Relaxed structures: Ni(001) on LaInO3(100) (orthorhombic perovskite structure)

The metal film is strained to fit the substrate, and the learned potential PET-MAD placed it. DFT then relaxed the substrate's upper half and the film's two nearest planes, with the rest of the film rigid.

The substrate's slab alone (16 In, 16 La and 48 O atoms), relaxed in r2SCAN+rVV10:
80
Lattice="0 5.7177 0 -16.4382 0 0 0 0 28.4372" pbc="T T F"
O -16.298 1.949 5.5
O -12.473 1.949 5.5
O -8.079 1.949 5.5
O -4.254 1.949 5.5
O -14.385 5.07 6.036
O -6.166 5.07 6.036
La -10.276 2.728 6.146
La -2.057 2.728 6.146
In -16.324 0.088 6.436
In -12.447 0.088 6.436
In -8.105 0.088 6.436
In -4.227 0.088 6.436
O -10.276 0.398 6.503
O -2.057 0.398 6.503
La -14.386 2.8 6.546
La -6.167 2.8 6.546
O -11.851 4.03 7.494
O -8.699 4.03 7.493
O -3.632 4.03 7.494
O -0.48 4.03 7.493
O -15.976 1.063 8.28
O -12.79 1.062 8.282
O -7.757 1.063 8.28
O -4.57 1.062 8.282
O -14.384 3.534 9.017
O -6.165 3.534 9.017
La -10.275 5.594 8.975
La -2.056 5.594 8.975
In -16.404 2.884 9.302
In -12.365 2.883 9.303
In -8.184 2.884 9.302
In -4.146 2.883 9.303
O -10.274 2.26 9.425
O -2.055 2.26 9.425
La -14.384 0.092 9.75
La -6.165 0.092 9.75
O -11.841 4.599 10.513
O -8.707 4.599 10.513
O -3.622 4.599 10.513
O -0.487 4.599 10.513
O -15.951 1.74 11.127
O -12.816 1.74 11.127
O -7.732 1.74 11.127
O -4.597 1.74 11.127
La -10.274 2.95 11.889
La -2.055 2.95 11.889
O -14.384 5.118 12.215
O -6.165 5.118 12.215
In -12.294 0.024 12.337
In -8.255 0.024 12.337
In -4.075 0.024 12.337
In -0.036 0.024 12.337
O -10.275 0.674 12.623
O -2.056 0.674 12.623
La -14.386 2.735 12.666
La -6.167 2.735 12.666
O -11.865 3.923 13.36
O -8.678 3.92 13.357
O -3.646 3.923 13.36
O -0.459 3.92 13.357
O -15.961 1.171 14.145
O -12.809 1.171 14.146
O -7.742 1.171 14.145
O -4.59 1.171 14.146
O -14.386 3.256 15.138
O -6.167 3.256 15.138
La -10.278 5.659 15.092
La -2.059 5.659 15.092
In -12.215 2.947 15.204
In -8.338 2.947 15.203
In -3.996 2.947 15.204
In -0.119 2.947 15.203
La -14.386 5.587 15.493
La -6.167 5.587 15.493
O -10.277 2.211 15.603
O -2.057 2.211 15.603
O -12.19 4.809 16.14
O -8.364 4.808 16.139
O -3.97 4.809 16.14
O -0.145 4.808 16.139

The strained film alone (60 Ni atoms), relaxed in r2SCAN+rVV10:
60
Lattice="0 5.7177 0 -16.4382 0 0 0 0 28.4372" pbc="T T F"
Ni -14.524 0.661 18.51
Ni -9.045 0.661 18.51
Ni -3.566 0.661 18.51
Ni -12.333 1.805 18.51
Ni -6.853 1.805 18.51
Ni -1.374 1.805 18.51
Ni -15.62 2.948 18.51
Ni -10.141 2.948 18.51
Ni -4.662 2.948 18.51
Ni -13.429 4.092 18.51
Ni -7.949 4.092 18.51
Ni -2.47 4.092 18.51
Ni -11.237 5.236 18.51
Ni -5.758 5.236 18.51
Ni -0.278 5.236 18.51
Ni -12.881 0.089 20.135
Ni -7.401 0.089 20.135
Ni -1.922 0.089 20.135
Ni -16.169 1.233 20.135
Ni -10.689 1.233 20.135
Ni -5.21 1.233 20.135
Ni -13.977 2.376 20.135
Ni -8.497 2.376 20.135
Ni -3.018 2.376 20.135
Ni -11.785 3.52 20.135
Ni -6.306 3.52 20.135
Ni -0.826 3.52 20.135
Ni -15.073 4.663 20.135
Ni -9.593 4.663 20.135
Ni -4.114 4.663 20.135
Ni -14.526 0.66 21.861
Ni -9.047 0.66 21.861
Ni -3.567 0.66 21.861
Ni -12.334 1.803 21.861
Ni -6.855 1.803 21.861
Ni -1.376 1.803 21.861
Ni -15.622 2.947 21.861
Ni -10.143 2.947 21.861
Ni -4.663 2.947 21.861
Ni -13.43 4.09 21.861
Ni -7.951 4.09 21.861
Ni -2.471 4.09 21.861
Ni -11.238 5.234 21.861
Ni -5.759 5.234 21.861
Ni -0.28 5.234 21.861
Ni -12.882 0.088 23.594
Ni -7.403 0.088 23.594
Ni -1.923 0.088 23.594
Ni -16.17 1.232 23.594
Ni -10.691 1.232 23.594
Ni -5.211 1.232 23.594
Ni -13.978 2.375 23.594
Ni -8.499 2.375 23.594
Ni -3.019 2.375 23.594
Ni -11.786 3.519 23.594
Ni -6.307 3.519 23.594
Ni -0.828 3.519 23.594
Ni -15.074 4.662 23.594
Ni -9.595 4.662 23.594
Ni -4.115 4.662 23.594
